Relaxed structures from a DFT study of gaseous SnMe2(vinyl); name: dimethyl(vinyl)tin

They can include metastable forms and fragments. An ion may have rearranged or come apart. Learned potentials proposed many of the starting structures.

The neutral form of SnMe2(vinyl) (4 C, 9 H and 1 Sn atoms, doublet), relaxed in ωB97X-D3(BJ):
14
pbc="F F F"
Sn 0.765 0.595 -0.2
C 1.227 -1.072 1.077
H 1.892 -0.759 1.894
H 0.291 -1.461 1.51
H 1.718 -1.879 0.514
C -0.131 2.158 0.976
H 0.589 2.566 1.699
H -0.99 1.742 1.526
H -0.486 2.975 0.331
C -0.919 -1.411 -1.783
C -0.676 -0.107 -1.606
H -0.394 -2.184 -1.207
H -1.657 -1.777 -2.509
H -1.229 0.615 -2.222

The cation of SnMe2(vinyl) (4 C, 9 H and 1 Sn atoms, charge +1, singlet), relaxed in ωB97X-D3(BJ):
14
pbc="F F F"
Sn 0.054 0.333 0.219
C 1.15 -1.152 1.218
H 2.001 -0.702 1.748
H 0.49 -1.632 1.959
H 1.506 -1.916 0.514
C -0.107 2.272 0.999
H 0.854 2.587 1.431
H -0.862 2.263 1.802
H -0.424 2.977 0.218
C -0.788 -1.44 -2.019
C -0.896 -0.188 -1.544
H -0.206 -2.22 -1.513
H -1.284 -1.742 -2.949
H -1.488 0.561 -2.082

The anion of SnMe2(vinyl) (4 C, 9 H and 1 Sn atoms, charge -1, singlet), relaxed in ωB97X-D3(BJ):
14
pbc="F F F"
Sn 0.995 -0.527 -0.497
C 0.857 -0.864 1.701
H 1.84 -0.704 2.18
H 0.134 -0.163 2.156
H 0.533 -1.895 1.931
C 1.229 1.674 -0.248
H 0.462 2.069 0.444
H 1.13 2.201 -1.214
H 2.224 1.913 0.169
C -1.936 -1.003 -1.677
C -1.205 -0.387 -0.734
H -3.031 -0.905 -1.76
H -1.461 -1.651 -2.43
H -1.771 0.243 -0.022
